Relaxed point defects in CsReP2O8 (P-3)

Each is one defect in a periodic cell, named by the atoms that it adds and removes. Nearby atoms may have rearranged, and its site needn't be the most stable one. Unless it was free, the lattice is the bulk crystal's, which may come from another functional.

One O vacancy (Cs8O63P16Re8), relaxed in r2SCAN:
95
Lattice="2.44 4.2261 -9.2107 7.3199 4.2261 9.2107 14.6397 0 -18.4215" pbc="T T T"
O 16.067 3.021 -24.251
Re 17.073 4.231 -23.086
O 15.52 4.498 -21.948
O 18.083 5.426 -21.9
P 19.522 5.635 -21.35
O 19.557 5.625 -19.868
Cs 12.106 4.276 -18.505
Cs 17.17 4.279 -18.531
O 21.936 7.055 -17.089
P 9.753 2.817 -15.597
P 14.633 2.825 -15.646
P 21.952 7.045 -15.606
O 14.085 1.475 -14.994
O 11.177 3.011 -14.997
O 16.073 3.017 -14.976
O 8.856 3.958 -15.02
O 13.746 3.963 -14.96
O 18.622 3.966 -15.027
O 16.526 5.708 -15.01
O 21.406 5.701 -15.032
O 18.502 7.246 -15.018
O 21.059 8.186 -15.017
Re 7.311 4.232 -13.869
Re 12.194 4.223 -13.859
Re 17.072 4.229 -13.867
O 10.754 1.203 -12.716
O 7.855 2.756 -12.722
O 17.621 2.751 -12.719
O 10.645 4.503 -12.716
O 15.534 4.505 -12.695
O 20.413 4.492 -12.721
O 13.206 5.437 -12.712
O 18.088 5.424 -12.707
O 15.178 6.985 -12.721
O 20.058 6.978 -12.72
O 12.717 2.758 -12.65
P 12.188 1.397 -12.123
P 9.751 5.647 -12.142
P 14.634 5.643 -12.129
P 19.525 5.636 -12.135
O 7.308 1.411 -10.665
O 9.743 5.647 -10.66
O 19.542 5.639 -10.652
O 12.18 1.331 -10.64
O 14.634 5.663 -10.647
Cs 7.309 4.237 -9.266
Cs 12.193 4.224 -9.291
Cs 17.066 4.235 -9.278
O 4.852 2.826 -7.876
O 9.749 2.831 -7.877
O 14.631 2.809 -7.873
O 12.202 7.041 -7.871
O 17.084 7.05 -7.868
P 4.872 2.819 -6.395
P 9.749 2.81 -6.394
P 14.631 2.817 -6.392
P 12.193 7.041 -6.39
O 4.327 1.477 -5.813
O 9.208 1.468 -5.829
O 6.308 3.016 -5.826
O 11.184 3.016 -5.814
O 3.99 3.959 -5.795
O 8.862 3.958 -5.806
O 13.739 3.962 -5.816
O 6.769 5.702 -5.826
O 11.647 5.701 -5.811
O 16.522 5.699 -5.816
O 13.622 7.247 -5.798
Re 7.313 4.23 -4.671
Re 12.19 4.221 -4.665
Re 17.073 4.229 -4.661
O 3.328 0.278 -3.496
O 5.88 1.214 -3.519
O 2.97 2.759 -3.5
O 7.856 2.761 -3.511
O 5.768 4.495 -3.531
O 10.641 4.492 -3.521
O 15.522 4.496 -3.514
O 8.32 5.44 -3.519
O 13.197 5.438 -3.519
O 10.3 6.979 -3.513
P 2.424 1.415 -2.926
P 9.753 5.635 -2.94
P 14.627 5.638 -2.937
O 9.757 5.632 -1.457
O 2.4 1.418 -1.443
Cs 12.189 4.222 -0.051
Cs 9.743 8.353 -0.09
Cs 7.329 4.219 -0.046
O 4.872 2.828 1.332
P 4.87 2.825 2.814
O 6.305 3.019 3.397
O 8.859 3.959 3.396
Re 7.312 4.227 4.542
O 8.319 5.436 5.686
